Relaxed structures: Cmcm ZrSi2(010) on P-31m InSiTe3(0001)

10 cells of ZrSi2(010) on 3 of InSiTe3(0001), with [001] along [11-20]; the film is strained by −0.1% and −3.4% in the plane and +1.5% along its normal. The learned potential PET-MAD placed the film on the substrate, for up to three pairs of terminations. DFT then relaxed up to 6 Å on each side of the interface, with the rest of the substrate held and the rest of the film rigid, and the same atoms of each slab alone.

The interface (24 In, 104 Si, 72 Te and 40 Zr atoms), relaxed in r2SCAN+rVV10:
240
Lattice="7.0799 0 0 -3.54 18.3942 0 0 0 56" pbc="T T F"
Te 1.199 2.07 7.444
Te 4.736 4.049 7.441
Te 1.137 6.126 7.443
Te 4.739 8.202 7.444
Te 1.196 10.18 7.441
Te 4.677 12.258 7.443
Te 1.199 14.333 7.444
Te -2.344 16.312 7.441
Te 1.137 18.389 7.443
Si 3.537 6.126 8.182
Si -0.003 12.258 8.182
Si 3.537 18.389 8.182
In 3.541 2.046 9.332
In 0.002 4.087 9.332
In 0.001 8.178 9.332
In 3.542 10.218 9.332
In 3.541 14.309 9.332
In 0.002 16.35 9.332
Si 0 0 10.481
Si 3.54 6.132 10.481
Si 0 12.263 10.481
Te 2.398 0 11.221
Te 5.881 2.077 11.221
Te 2.341 4.055 11.221
Te -1.142 6.131 11.221
Te 2.341 8.208 11.221
Te -1.199 10.186 11.221
Te 2.398 12.263 11.221
Te -1.199 14.339 11.221
Te 2.341 16.317 11.221
Te 4.682 0 14.632
Te 1.199 2.077 14.632
Te 4.739 4.055 14.632
Te 1.142 6.131 14.632
Te 4.739 8.208 14.632
Te 1.199 10.186 14.632
Te 4.682 12.263 14.632
Te 1.199 14.339 14.632
Te -2.341 16.317 14.632
Si 0 0 15.374
Si 3.54 6.131 15.374
Si 0 12.263 15.374
In 3.54 2.044 16.53
In 0 4.088 16.53
In 0 8.175 16.53
In 3.54 10.219 16.53
In 3.54 14.307 16.53
In 0 16.35 16.53
Si 0 0 17.686
Si 3.54 6.131 17.686
Si 0 12.263 17.686
Te 2.398 0 18.428
Te 5.881 2.077 18.428
Te 2.341 4.055 18.428
Te -1.142 6.131 18.428
Te 2.341 8.208 18.428
Te -1.199 10.186 18.428
Te 2.398 12.263 18.428
Te -1.199 14.339 18.428
Te 2.341 16.317 18.428
Te 4.682 0 21.838
Te 1.199 2.077 21.838
Te 4.739 4.055 21.838
Te 1.142 6.131 21.838
Te 4.739 8.208 21.838
Te 1.199 10.186 21.838
Te 4.682 12.263 21.838
Te 1.199 14.339 21.838
Te -2.341 16.317 21.838
Si 0 0 22.581
Si 3.54 6.131 22.581
Si 0 12.263 22.581
In 3.54 2.044 23.736
In 0 4.088 23.736
In 0 8.175 23.736
In 3.54 10.219 23.736
In 3.54 14.307 23.736
In 0 16.35 23.736
Si 0 0 24.892
Si 3.54 6.131 24.892
Si 0 12.263 24.892
Te 2.398 0 25.634
Te 5.881 2.077 25.634
Te 2.341 4.055 25.634
Te -1.142 6.131 25.634
Te 2.341 8.208 25.634
Te -1.199 10.186 25.634
Te 2.398 12.263 25.634
Te -1.199 14.339 25.634
Te 2.341 16.317 25.634
Te 1.213 2.029 28.998
Te 4.764 4.049 28.98
Te 1.198 6.143 28.993
Te 4.787 8.16 29.034
Te 1.188 18.344 29.032
Te 1.199 10.212 29.058
Te 4.706 12.254 29.087
Te 1.201 14.295 29.098
Te -2.302 16.319 29.083
Si 3.58 6.103 29.791
Si -3.511 18.379 29.834
Si 0.001 12.245 29.907
In 0.044 4.075 30.838
In 3.571 2.039 30.851
In 0.058 8.15 30.917
In 3.544 10.174 30.924
In 3.543 14.281 30.958
In 0.043 16.349 30.953
Si 3.579 6.067 32.112
Si 0.029 0.022 32.156
Si 0.022 12.232 32.239
Te 2.338 4.003 32.842
Te 2.439 0.029 32.927
Te 5.871 2.092 32.86
Te -1.095 6.047 32.897
Te 2.371 8.117 32.906
Te -1.197 10.12 32.891
Te -1.187 14.341 32.927
Te 2.365 16.358 32.939
Te 2.446 12.239 32.981
Si 0.596 1.044 35.828
Si 4.159 1.069 35.834
Si 0.61 4.716 35.834
Si 4.144 4.734 35.827
Si -1.179 6.686 35.825
Si 2.363 10.184 35.823
Si 2.366 13.998 35.803
Si -1.18 17.46 35.795
Si 2.36 2.807 35.865
Si 5.911 2.981 35.858
Si 2.363 6.506 35.867
Si 0.593 8.423 35.883
Si 4.152 8.421 35.873
Si 0.526 12.071 35.906
Si 4.221 12.06 35.884
Si -1.167 13.801 35.925
Si -2.939 15.739 35.859
Si 0.595 15.744 35.878
Si 2.366 17.692 35.851
Si -1.165 10.313 35.961
Zr 2.367 1.004 38.032
Zr 2.374 4.693 38.041
Zr 2.37 8.375 38.047
Zr 2.372 12.09 37.991
Zr 2.37 15.807 38.037
Zr 5.914 1.08 38.053
Zr 5.905 4.756 38.064
Zr -1.167 8.427 38.121
Zr -1.167 15.727 38.087
Zr -1.169 12.083 38.22
Si 0.603 2.885 38.844
Si 4.137 2.878 38.848
Si 0.604 6.557 38.847
Si 0.62 10.243 38.844
Si 4.122 10.242 38.844
Si 0.621 13.93 38.849
Si 4.121 13.931 38.848
Si 4.138 6.56 38.853
Si -2.938 17.601 38.855
Si 0.6 17.605 38.853
Si 2.371 2.885 40.423
Si 5.911 2.885 40.423
Si -1.169 6.564 40.423
Si 2.371 6.564 40.423
Si -1.169 10.243 40.423
Si 2.371 10.243 40.423
Si -1.169 13.921 40.423
Si 2.371 13.921 40.423
Si -1.169 17.6 40.423
Si 2.371 17.6 40.423
Zr 0.601 1.046 41.244
Zr 4.141 1.046 41.244
Zr 0.601 4.724 41.244
Zr 4.141 4.724 41.244
Zr 0.601 8.403 41.244
Zr 4.141 8.403 41.244
Zr 0.601 12.082 41.244
Zr 4.141 12.082 41.244
Zr -2.939 15.761 41.244
Zr 0.601 15.761 41.244
Si 2.371 1.045 43.416
Si 5.911 1.045 43.416
Si 0.601 2.885 43.389
Si 4.141 2.885 43.389
Si 2.371 4.724 43.416
Si 5.911 4.724 43.416
Si 0.601 6.564 43.389
Si 4.141 6.564 43.389
Si -1.169 8.403 43.416
Si 2.371 8.403 43.416
Si 0.601 10.243 43.389
Si 4.141 10.243 43.389
Si -1.169 12.082 43.416
Si 2.371 12.082 43.416
Si 0.601 13.922 43.389
Si 4.141 13.922 43.389
Si -1.169 15.761 43.416
Si 2.371 15.761 43.416
Si -2.938 17.601 43.389
Si 0.601 17.601 43.389
Zr 2.37 2.883 45.531
Zr 5.91 2.883 45.531
Zr -1.17 6.562 45.531
Zr 2.37 6.562 45.531
Zr -1.17 10.241 45.531
Zr 2.37 10.241 45.531
Zr -1.17 13.919 45.531
Zr 2.37 13.919 45.531
Zr -1.17 17.598 45.531
Zr 2.37 17.598 45.531
Si 0.6 1.044 46.467
Si 4.14 1.044 46.467
Si 0.6 4.723 46.467
Si 4.14 4.723 46.467
Si 0.6 8.402 46.467
Si 4.14 8.402 46.467
Si 0.6 12.08 46.467
Si 4.14 12.08 46.467
Si -2.94 15.759 46.467
Si 0.6 15.759 46.467
Si 2.368 1.042 48.177
Si 5.908 1.042 48.177
Si 2.368 4.721 48.177
Si 5.908 4.721 48.177
Si -1.172 8.4 48.177
Si 2.368 8.4 48.177
Si -1.172 12.079 48.177
Si 2.368 12.079 48.177
Si -1.172 15.758 48.177
Si 2.368 15.758 48.177
Zr 0.597 2.883 48.514
Zr 4.137 2.883 48.514
Zr 0.597 6.562 48.514
Zr 4.137 6.562 48.514
Zr 0.597 10.241 48.514
Zr 4.137 10.241 48.514
Zr 0.597 13.92 48.514
Zr 4.137 13.92 48.514
Zr -2.943 17.599 48.514
Zr 0.597 17.599 48.514

The strained slab of Cmcm ZrSi2(010) alone (80 Si and 40 Zr atoms), relaxed in r2SCAN+rVV10:
120
Lattice="7.0799 0 0 -3.54 18.3942 0 0 0 25.92" pbc="T T F"
Si 0.724 1.025 6.619
Si 4.058 1.023 6.619
Si 5.929 2.989 6.648
Si 0.519 4.715 6.619
Si 4.262 4.717 6.619
Si 2.391 6.668 6.631
Si 0.713 8.398 6.616
Si 4.067 8.398 6.616
Si -1.149 10.326 6.637
Si 0.532 12.065 6.614
Si 4.249 12.064 6.614
Si -1.149 13.801 6.634
Si -3.014 15.733 6.617
Si 0.716 15.733 6.616
Si 2.391 17.462 6.635
Si 2.391 2.752 6.654
Si -1.148 6.449 6.667
Si 2.391 10.137 6.656
Si 2.39 13.995 6.66
Si -1.15 17.687 6.665
Zr 5.931 1.03 8.738
Zr 2.391 4.708 8.74
Zr -1.149 8.386 8.756
Zr 2.391 12.066 8.764
Zr -1.149 15.746 8.752
Zr 2.391 1.029 8.948
Zr 5.931 4.709 8.947
Zr 2.391 8.389 8.941
Zr -1.149 12.066 8.938
Zr 2.391 15.743 8.943
Si 0.621 2.869 9.594
Si 4.161 2.869 9.596
Si 0.622 6.547 9.596
Si 4.16 6.547 9.595
Si 0.62 10.226 9.596
Si 4.162 10.226 9.596
Si 0.62 13.906 9.596
Si 4.162 13.906 9.595
Si -2.92 17.585 9.596
Si 0.622 17.585 9.595
Si 2.391 2.869 11.184
Si 5.931 2.869 11.184
Si -1.149 6.548 11.184
Si 2.391 6.548 11.184
Si -1.149 10.227 11.184
Si 2.391 10.227 11.184
Si -1.149 13.905 11.184
Si 2.391 13.905 11.184
Si -1.149 17.584 11.184
Si 2.391 17.584 11.184
Zr 0.621 1.03 12.005
Zr 4.161 1.03 12.005
Zr 0.621 4.708 12.005
Zr 4.161 4.708 12.005
Zr 0.621 8.387 12.005
Zr 4.161 8.387 12.005
Zr 0.621 12.066 12.005
Zr 4.161 12.066 12.005
Zr -2.919 15.745 12.005
Zr 0.621 15.745 12.005
Si 0.622 2.869 14.15
Si 4.162 2.869 14.15
Si 0.622 6.548 14.15
Si 4.162 6.548 14.15
Si 0.622 10.227 14.15
Si 4.162 10.227 14.15
Si 0.622 13.905 14.15
Si 4.162 13.905 14.15
Si -2.918 17.584 14.15
Si 0.622 17.584 14.15
Si 2.392 1.029 14.177
Si 5.931 1.029 14.177
Si 2.392 4.708 14.177
Si 5.931 4.708 14.177
Si -1.148 8.387 14.177
Si 2.391 8.387 14.177
Si -1.148 12.066 14.177
Si 2.391 12.066 14.177
Si -1.148 15.745 14.177
Si 2.391 15.745 14.177
Zr 2.39 2.867 16.291
Zr 5.93 2.867 16.291
Zr -1.15 6.546 16.291
Zr 2.39 6.546 16.291
Zr -1.15 10.225 16.291
Zr 2.39 10.225 16.291
Zr -1.15 13.903 16.291
Zr 2.39 13.903 16.291
Zr -1.15 17.582 16.291
Zr 2.39 17.582 16.291
Si 0.62 1.028 17.228
Si 4.16 1.028 17.228
Si 0.62 4.707 17.228
Si 4.16 4.707 17.228
Si 0.62 8.386 17.228
Si 4.16 8.386 17.228
Si 0.62 12.064 17.228
Si 4.16 12.064 17.228
Si -2.92 15.743 17.228
Si 0.62 15.743 17.228
Si 2.389 1.026 18.938
Si 5.929 1.026 18.938
Si 2.389 4.705 18.938
Si 5.929 4.705 18.938
Si -1.151 8.384 18.938
Si 2.389 8.384 18.938
Si -1.151 12.063 18.938
Si 2.389 12.063 18.938
Si -1.151 15.741 18.938
Si 2.389 15.741 18.938
Zr 0.617 2.867 19.274
Zr 4.157 2.867 19.274
Zr 0.617 6.546 19.274
Zr 4.157 6.546 19.274
Zr 0.617 10.225 19.274
Zr 4.157 10.225 19.274
Zr 0.617 13.904 19.274
Zr 4.157 13.904 19.274
Zr -2.923 17.582 19.274
Zr 0.617 17.582 19.274
